Relaxed surfaces of KVO3 (Pbcm)

Miller indices refer to the conventional cell with roughly a = 5.2 Å, b = 10.8 Å, c = 5.7 Å. A slab's termination, or an adsorbate's site, needn't be the most stable one. Unless it was free, the lattice is the bulk crystal's, which may come from another functional.

A (120) slab (12 K, 36 O and 12 V atoms), relaxed in r2SCAN+U:
60
Lattice="5.6521 0 0 0 14.8948 0 0 0 27.2103" pbc="T T F"
O 1.413 7.62 7.827
O 1.413 12.805 7.934
K 1.413 10.172 8.622
O 1.413 5.075 8.774
V 1.413 6.679 9.141
V 1.413 13.73 9.264
O 0.005 14.856 9.339
O 2.821 14.856 9.339
O 4.239 9.489 9.437
K 1.413 2.468 9.517
O 2.841 7.082 10.196
O 5.637 7.082 10.196
V 4.239 0.44 10.301
O 4.239 2.087 10.459
K 4.239 4.745 10.547
V 4.239 8.188 10.454
O 1.413 12.719 10.569
K 4.239 11.69 10.891
O 1.413 9.818 11.44
O 1.413 4.24 11.679
O 4.239 14.545 11.755
O 4.239 8.703 12.013
O 1.413 1.628 12.26
K 1.413 6.941 12.581
V 1.413 3.14 12.898
V 1.413 10.435 12.948
K 1.413 13.952 13.005
O 4.239 5.674 13.149
O 0.005 11.539 13.231
O 2.821 11.539 13.231
O 2.832 3.356 13.979
O 5.647 3.356 13.979
O 1.413 9.221 14.061
K 4.239 0.943 14.205
V 4.239 4.46 14.262
V 4.239 11.755 14.312
K 4.239 7.954 14.629
O 4.239 13.267 14.95
O 1.413 6.191 15.198
O 1.413 0.35 15.455
O 4.239 10.655 15.532
O 4.239 5.077 15.77
K 1.413 3.205 16.319
O 4.239 2.176 16.641
K 1.413 10.15 16.664
V 1.413 6.706 16.756
O 1.413 12.808 16.751
V 1.413 14.455 16.909
O 0.015 7.812 17.014
O 2.811 7.812 17.014
K 4.239 12.427 17.694
O 1.413 5.406 17.773
O 2.831 0.039 17.872
O 5.647 0.039 17.872
V 4.239 1.165 17.946
V 4.239 8.215 18.069
O 4.239 9.82 18.437
K 4.239 4.723 18.588
O 4.239 2.09 19.276
O 4.239 7.275 19.383

A (010) slab (4 K, 12 O and 4 V atoms), relaxed in r2SCAN+U:
20
Lattice="5.197 0 0 0 5.6521 0 0 0 25.7847" pbc="T T F"
O 2.168 1.413 7.787
K 0.26 4.239 8.684
V 2.761 1.413 9.292
O 4.407 1.413 9.264
O 2.132 2.855 10.199
O 2.132 5.624 10.199
V 2.712 4.239 11.187
O 4.36 4.239 11.281
K 0.343 1.413 11.797
O 2.039 4.239 12.679
O 3.158 1.413 13.106
K 4.854 4.239 13.988
O 0.837 1.413 14.504
V 2.485 1.413 14.598
O 3.065 0.028 15.586
O 3.065 2.798 15.586
O 0.79 4.239 16.521
V 2.436 4.239 16.493
K 4.937 1.413 17.101
O 3.029 4.239 17.998

A (130) slab (16 K, 48 O and 16 V atoms), relaxed in r2SCAN+U with the first 44 atoms held:
80
Lattice="5.6521 0 0 0 18.8918 0 0 0 30.493" pbc="T T F"
O 4.239 18.679 11.998
V 4.239 8.583 12.299
V 1.413 14.598 12.325
O 1.413 4.502 12.626
O 1.413 1.813 12.807
O 0 15.617 12.788
O 2.826 15.617 12.788
K 1.413 18.001 13.041
O 1.413 13.174 13.155
K 4.239 11.956 13.409
O 1.413 10.028 13.65
V 1.413 3.212 13.652
O 4.239 8.864 13.908
V 4.239 15.68 13.906
K 1.413 6.936 14.149
O 4.239 5.718 14.403
K 4.239 0.891 14.517
O 0 3.274 14.77
O 2.826 3.274 14.77
O 4.239 17.079 14.751
O 4.239 14.39 14.933
V 4.239 4.294 15.234
V 1.413 10.309 15.259
O 1.413 0.213 15.56
O 0 11.328 15.723
O 2.826 11.328 15.723
O 1.413 16.416 15.742
K 1.413 13.712 15.976
O 1.413 8.885 16.09
K 4.239 7.667 16.344
O 1.413 5.739 16.585
V 1.413 17.814 16.587
O 4.239 4.575 16.843
V 4.239 11.391 16.841
K 1.413 2.647 17.084
O 4.239 1.429 17.338
K 4.239 15.493 17.452
O 4.239 12.79 17.686
O 0 17.877 17.705
O 2.826 17.877 17.705
O 4.239 10.101 17.867
V 4.239 0.005 18.168
V 1.413 6.02 18.194
O 1.413 14.816 18.495
O 1.413 18.144 7.903
V 1.413 18.639 9.425
O 1.413 8.655 9.692
O 2.831 0.829 9.787
O 5.647 0.829 9.787
O 1.413 5.945 9.979
K 1.413 3.182 10.243
K 4.239 16.35 10.397
O 1.413 17.328 10.436
V 1.413 7.41 10.728
O 1.413 14.212 10.746
V 4.239 0.996 10.849
K 1.413 10.978 11.009
O 4.239 2.526 11.489
O 4.239 10.048 11.527
K 4.239 5.193 11.682
O 2.838 7.545 11.852
O 5.64 7.545 11.852
O 0.012 7.058 18.641
O 2.814 7.058 18.641
K 1.413 9.41 18.811
O 1.413 4.554 18.966
O 1.413 12.077 19.004
K 4.239 3.625 19.484
V 1.413 13.607 19.644
O 4.239 0.391 19.747
V 4.239 7.193 19.765
O 4.239 16.167 20.057
K 1.413 17.144 20.096
K 4.239 11.421 20.25
O 4.239 8.658 20.514
O 0.005 13.774 20.706
O 2.821 13.774 20.706
O 4.239 5.948 20.801
V 4.239 14.856 21.068
O 4.239 15.35 22.59
